Relaxed surfaces of Zr3TeAs3 (I-43m)

Miller indices refer to the conventional cell with roughly a = 10.9 Å. A slab's termination, or an adsorbate's site, needn't be the most stable one. Unless it was free, the lattice is the bulk crystal's, which may come from another functional.

A (100) slab (24 As, 8 Te and 24 Zr atoms), relaxed in RPBE:
56
Lattice="11.0011 0 0 0 11.0011 0 0 0 23.4715" pbc="T T F"
Te 7.322 3.679 6.228
Te 3.679 7.322 6.228
As 4.107 1.364 7.517
As 1.364 4.107 7.517
As 9.638 6.894 7.517
As 6.894 9.638 7.517
As 9.66 1.341 7.573
As 1.341 9.66 7.573
Zr 6.838 1.313 7.787
Zr 9.689 4.164 7.787
Zr 1.313 6.838 7.787
Zr 4.164 9.689 7.787
Zr 1.366 1.366 7.883
Zr 9.635 9.635 7.883
Te 4.236 4.236 10.185
Te 6.765 6.765 10.185
Zr 4.125 1.334 10.344
Zr 1.334 4.125 10.344
Zr 9.667 6.876 10.344
Zr 6.876 9.667 10.344
Zr 9.603 1.398 10.359
As 6.86 1.495 10.412
As 9.506 4.141 10.412
As 1.495 6.86 10.412
As 4.141 9.506 10.412
Zr 1.398 9.603 10.359
As 1.366 1.366 10.54
As 9.635 9.635 10.54
As 6.867 4.134 12.932
As 4.134 6.867 12.932
As 4.006 1.359 13.059
Zr 6.835 1.375 13.128
As 1.359 4.006 13.059
Zr 4.103 4.103 13.113
Zr 9.626 4.166 13.128
Zr 1.375 6.835 13.128
Zr 6.898 6.898 13.113
As 9.642 6.995 13.059
Zr 4.166 9.626 13.128
As 6.995 9.642 13.059
Te 9.737 1.264 13.286
Te 1.264 9.737 13.286
Zr 6.867 4.134 15.589
Zr 4.134 6.867 15.589
Zr 4.188 1.337 15.684
Zr 1.337 4.188 15.684
Zr 9.664 6.813 15.684
Zr 6.813 9.664 15.684
As 4.159 4.159 15.899
As 6.842 6.842 15.899
As 6.864 1.394 15.954
As 9.607 4.137 15.954
As 1.394 6.864 15.954
As 4.137 9.607 15.954
Te 1.822 1.822 17.243
Te 9.179 9.179 17.243

A (100) slab with O added as an adsorbate (24 As, 1 O, 8 Te and 24 Zr atoms), relaxed in RPBE with the first 28 atoms held:
57
Lattice="11.0011 0 0 0 11.0011 0 0 0 23.4715" pbc="T T F"
Te 7.322 3.679 4.978
Te 3.679 7.322 4.978
As 9.66 1.341 6.323
As 4.107 1.364 6.267
As 1.364 4.107 6.267
As 9.638 6.894 6.267
As 6.894 9.638 6.267
As 1.341 9.66 6.323
Zr 6.838 1.313 6.537
Zr 9.689 4.164 6.537
Zr 1.313 6.838 6.537
Zr 4.164 9.689 6.537
Zr 1.366 1.366 6.633
Zr 9.635 9.635 6.633
Te 4.236 4.236 8.935
Te 6.765 6.765 8.935
Zr 4.125 1.334 9.094
Zr 9.603 1.398 9.109
Zr 1.334 4.125 9.094
Zr 9.667 6.876 9.094
Zr 1.398 9.603 9.109
Zr 6.876 9.667 9.094
As 6.86 1.495 9.162
As 9.506 4.141 9.162
As 1.495 6.86 9.162
As 4.141 9.506 9.162
As 1.366 1.366 9.29
As 9.635 9.635 9.29
As 6.883 4.131 11.679
As 4.131 6.883 11.679
As 4.015 1.387 11.786
As 1.387 4.015 11.786
Zr 4.124 4.124 11.832
As 9.653 6.976 11.831
As 6.976 9.653 11.831
Zr 6.803 1.381 11.924
Zr 9.637 4.149 11.856
Zr 1.381 6.803 11.924
Zr 6.895 6.895 11.897
Zr 4.149 9.637 11.856
Te 9.731 1.256 12.019
Te 1.256 9.731 12.019
O 1.858 1.858 14.295
Zr 7.011 4.15 14.34
Zr 4.15 7.011 14.34
Zr 3.78 1.394 14.453
Zr 1.394 3.78 14.453
Zr 9.749 6.745 14.452
Zr 6.745 9.749 14.452
As 6.735 1.435 14.682
As 9.676 4.05 14.725
As 4.247 4.247 14.667
As 1.435 6.735 14.682
As 6.864 6.864 14.684
As 4.05 9.676 14.725
Te 9.098 9.098 15.991
Te 3.243 3.243 16.897

A (100) slab with O added as an adsorbate (24 As, 1 O, 8 Te and 24 Zr atoms), relaxed in RPBE with the first 28 atoms held:
57
Lattice="11.0011 0 0 0 11.0011 0 0 0 23.4715" pbc="T T F"
Te 7.322 3.679 4.978
Te 3.679 7.322 4.978
As 9.66 1.341 6.323
As 4.107 1.364 6.267
As 1.364 4.107 6.267
As 9.638 6.894 6.267
As 6.894 9.638 6.267
As 1.341 9.66 6.323
Zr 6.838 1.313 6.537
Zr 9.689 4.164 6.537
Zr 1.313 6.838 6.537
Zr 4.164 9.689 6.537
Zr 1.366 1.366 6.633
Zr 9.635 9.635 6.633
Te 4.236 4.236 8.935
Te 6.765 6.765 8.935
Zr 4.125 1.334 9.094
Zr 9.603 1.398 9.109
Zr 1.334 4.125 9.094
Zr 9.667 6.876 9.094
Zr 1.398 9.603 9.109
Zr 6.876 9.667 9.094
As 6.86 1.495 9.162
As 9.506 4.141 9.162
As 1.495 6.86 9.162
As 4.141 9.506 9.162
As 1.366 1.366 9.29
As 9.635 9.635 9.29
As 6.854 4.129 11.653
As 4.159 6.873 11.651
As 3.981 1.375 11.797
As 1.356 4.001 11.838
As 6.999 9.642 11.802
Zr 6.804 1.369 11.861
Zr 4.093 4.121 11.852
Zr 9.613 4.149 11.887
Zr 1.377 6.81 11.86
Zr 6.918 6.892 11.856
As 9.652 6.978 11.86
Zr 4.171 9.629 11.864
Te 9.711 1.247 12.019
Te 1.263 9.731 12.035
Zr 6.84 4.129 14.309
Zr 4.309 6.924 14.306
Zr 4.132 1.392 14.412
Zr 6.793 9.709 14.418
Zr 1.295 4.262 14.524
Zr 9.804 6.663 14.546
As 9.486 3.933 14.625
As 6.818 1.393 14.688
As 4.11 4.222 14.679
As 6.953 6.838 14.665
As 1.552 7.324 14.681
As 4.135 9.634 14.689
O 0.52 5.848 15.582
Te 1.623 1.711 15.772
Te 9.092 9.059 16.016

A (100) slab with O added as an adsorbate (24 As, 1 O, 8 Te and 24 Zr atoms), relaxed in RPBE with the first 28 atoms held:
57
Lattice="11.0011 0 0 0 11.0011 0 0 0 23.4715" pbc="T T F"
Te 7.322 3.679 4.978
Te 3.679 7.322 4.978
As 9.66 1.341 6.323
As 4.107 1.364 6.267
As 1.364 4.107 6.267
As 9.638 6.894 6.267
As 6.894 9.638 6.267
As 1.341 9.66 6.323
Zr 6.838 1.313 6.537
Zr 9.689 4.164 6.537
Zr 1.313 6.838 6.537
Zr 4.164 9.689 6.537
Zr 1.366 1.366 6.633
Zr 9.635 9.635 6.633
Te 4.236 4.236 8.935
Te 6.765 6.765 8.935
Zr 4.125 1.334 9.094
Zr 9.603 1.398 9.109
Zr 1.334 4.125 9.094
Zr 9.667 6.876 9.094
Zr 1.398 9.603 9.109
Zr 6.876 9.667 9.094
As 6.86 1.495 9.162
As 9.506 4.141 9.162
As 1.495 6.86 9.162
As 4.141 9.506 9.162
As 1.366 1.366 9.29
As 9.635 9.635 9.29
As 4.141 6.86 11.686
As 4.019 1.359 11.812
As 1.373 4.018 11.81
As 9.642 6.982 11.812
As 6.983 9.628 11.81
Zr 6.84 1.406 11.919
Zr 4.169 4.102 11.877
As 6.89 4.111 11.851
Zr 9.596 4.161 11.919
Zr 1.389 6.843 11.876
Zr 6.899 6.832 11.877
Zr 4.158 9.613 11.876
Te 9.731 1.271 12.046
Te 1.259 9.743 12.024
Zr 4.149 1.304 14.448
Zr 1.372 4.193 14.442
Zr 4.144 6.857 14.359
Zr 9.697 6.852 14.448
Zr 6.808 9.629 14.442
As 4.133 4.157 14.649
As 6.845 6.868 14.649
As 6.815 1.285 14.731
As 9.716 4.186 14.731
As 1.414 6.89 14.675
As 4.111 9.587 14.675
Zr 6.92 4.081 15.16
Te 1.751 1.752 15.922
Te 9.249 9.25 15.922
O 6.891 4.11 16.918

A (100) slab with O added as an adsorbate (24 As, 1 O, 8 Te and 24 Zr atoms), relaxed in RPBE with the first 28 atoms held:
57
Lattice="11.0011 0 0 0 11.0011 0 0 0 23.4715" pbc="T T F"
Te 7.322 3.679 4.978
Te 3.679 7.322 4.978
As 9.66 1.341 6.323
As 4.107 1.364 6.267
As 1.364 4.107 6.267
As 9.638 6.894 6.267
As 6.894 9.638 6.267
As 1.341 9.66 6.323
Zr 6.838 1.313 6.537
Zr 9.689 4.164 6.537
Zr 1.313 6.838 6.537
Zr 4.164 9.689 6.537
Zr 1.366 1.366 6.633
Zr 9.635 9.635 6.633
Te 4.236 4.236 8.935
Te 6.765 6.765 8.935
Zr 4.125 1.334 9.094
Zr 9.603 1.398 9.109
Zr 1.334 4.125 9.094
Zr 9.667 6.876 9.094
Zr 1.398 9.603 9.109
Zr 6.876 9.667 9.094
As 6.86 1.495 9.162
As 9.506 4.141 9.162
As 1.495 6.86 9.162
As 4.141 9.506 9.162
As 1.366 1.366 9.29
As 9.635 9.635 9.29
As 4.118 6.851 11.68
As 3.975 1.343 11.799
As 1.368 4.011 11.751
Zr 4.097 4.084 11.843
As 6.869 4.113 11.791
Zr 1.366 6.865 11.844
As 9.616 7.025 11.827
As 6.979 9.621 11.804
Zr 6.8 1.376 11.895
Zr 6.885 6.84 11.897
Zr 4.155 9.61 11.875
Zr 9.658 4.219 11.957
Te 1.236 9.741 12.034
Te 9.714 1.298 12.052
O 10.089 4.493 14.006
Zr 1.106 4.191 14.327
Zr 3.965 6.863 14.337
Zr 4.075 1.263 14.42
Zr 6.826 9.67 14.415
Zr 6.508 4.033 14.485
Zr 9.539 6.578 14.498
As 6.773 1.386 14.749
As 3.931 4.126 14.662
As 1.287 6.845 14.718
As 6.697 6.866 14.731
As 4.096 9.584 14.701
Te 9.408 9.322 15.532
Te 1.612 1.797 15.832
As 7.875 5.44 16.357

A (100) slab (24 As, 8 Te and 24 Zr atoms), relaxed in RPBE with the first 28 atoms held:
56
Lattice="11.0011 0 0 0 11.0011 0 0 0 23.4715" pbc="T T F"
Te 7.322 3.679 4.978
Te 3.679 7.322 4.978
As 9.66 1.341 6.323
As 4.107 1.364 6.267
As 1.364 4.107 6.267
As 9.638 6.894 6.267
As 6.894 9.638 6.267
As 1.341 9.66 6.323
Zr 6.838 1.313 6.537
Zr 9.689 4.164 6.537
Zr 1.313 6.838 6.537
Zr 4.164 9.689 6.537
Zr 1.366 1.366 6.633
Zr 9.635 9.635 6.633
Te 4.236 4.236 8.935
Te 6.765 6.765 8.935
Zr 4.125 1.334 9.094
Zr 9.603 1.398 9.109
Zr 1.334 4.125 9.094
Zr 9.667 6.876 9.094
Zr 1.398 9.603 9.109
Zr 6.876 9.667 9.094
As 6.86 1.495 9.162
As 9.506 4.141 9.162
As 1.495 6.86 9.162
As 4.141 9.506 9.162
As 1.366 1.366 9.29
As 9.635 9.635 9.29
As 6.866 4.135 11.676
As 4.137 6.865 11.677
As 4.004 1.359 11.808
As 1.361 4.001 11.806
As 9.643 6.993 11.81
As 6.995 9.641 11.809
Zr 6.831 1.375 11.875
Zr 4.101 4.1 11.857
Zr 9.627 4.166 11.873
Zr 1.376 6.827 11.876
Zr 6.901 6.898 11.865
Zr 4.168 9.625 11.875
Te 9.735 1.263 12.031
Te 1.265 9.732 12.033
Zr 6.871 4.137 14.333
Zr 4.139 6.867 14.334
Zr 4.187 1.34 14.433
Zr 1.343 4.178 14.432
Zr 9.674 6.797 14.434
Zr 6.802 9.672 14.433
As 4.164 4.159 14.644
As 6.842 6.841 14.649
As 6.864 1.392 14.701
As 9.608 4.127 14.7
As 1.392 6.854 14.702
As 4.132 9.604 14.701
Te 1.837 1.829 16.015
Te 9.114 9.11 16.055

A (100) slab with CO added as an adsorbate (24 As, 1 C, 1 O, 8 Te and 24 Zr atoms), relaxed in RPBE with the first 28 atoms held:
58
Lattice="11.0011 0 0 0 11.0011 0 0 0 23.4715" pbc="T T F"
Te 7.322 3.679 4.978
Te 3.679 7.322 4.978
As 9.66 1.341 6.323
As 4.107 1.364 6.267
As 1.364 4.107 6.267
As 9.638 6.894 6.267
As 6.894 9.638 6.267
As 1.341 9.66 6.323
Zr 6.838 1.313 6.537
Zr 9.689 4.164 6.537
Zr 1.313 6.838 6.537
Zr 4.164 9.689 6.537
Zr 1.366 1.366 6.633
Zr 9.635 9.635 6.633
Te 4.236 4.236 8.935
Te 6.765 6.765 8.935
Zr 4.125 1.334 9.094
Zr 9.603 1.398 9.109
Zr 1.334 4.125 9.094
Zr 9.667 6.876 9.094
Zr 1.398 9.603 9.109
Zr 6.876 9.667 9.094
As 6.86 1.495 9.162
As 9.506 4.141 9.162
As 1.495 6.86 9.162
As 4.141 9.506 9.162
As 1.366 1.366 9.29
As 9.635 9.635 9.29
As 6.863 4.138 11.62
As 4.134 6.867 11.679
As 4.004 1.367 11.808
As 1.353 4.012 11.808
As 9.634 6.997 11.808
As 6.99 9.648 11.808
Zr 6.831 1.415 11.898
Zr 4.129 4.109 11.872
Zr 9.586 4.17 11.898
Zr 1.371 6.835 11.872
Zr 6.893 6.872 11.872
Zr 4.166 9.63 11.872
Te 9.731 1.271 12.036
Te 1.261 9.74 12.03
Zr 4.119 6.883 14.336
Zr 4.168 1.332 14.429
Zr 6.859 4.143 14.395
Zr 1.336 4.198 14.429
Zr 9.67 6.833 14.429
Zr 6.803 9.665 14.429
As 6.85 1.376 14.71
As 4.138 4.168 14.654
As 9.625 4.151 14.71
As 1.389 6.88 14.697
As 6.833 6.864 14.654
As 4.121 9.612 14.697
Te 1.826 1.833 16.008
Te 9.167 9.174 16.009
C 6.952 4.047 16.741
O 7.005 3.994 17.885
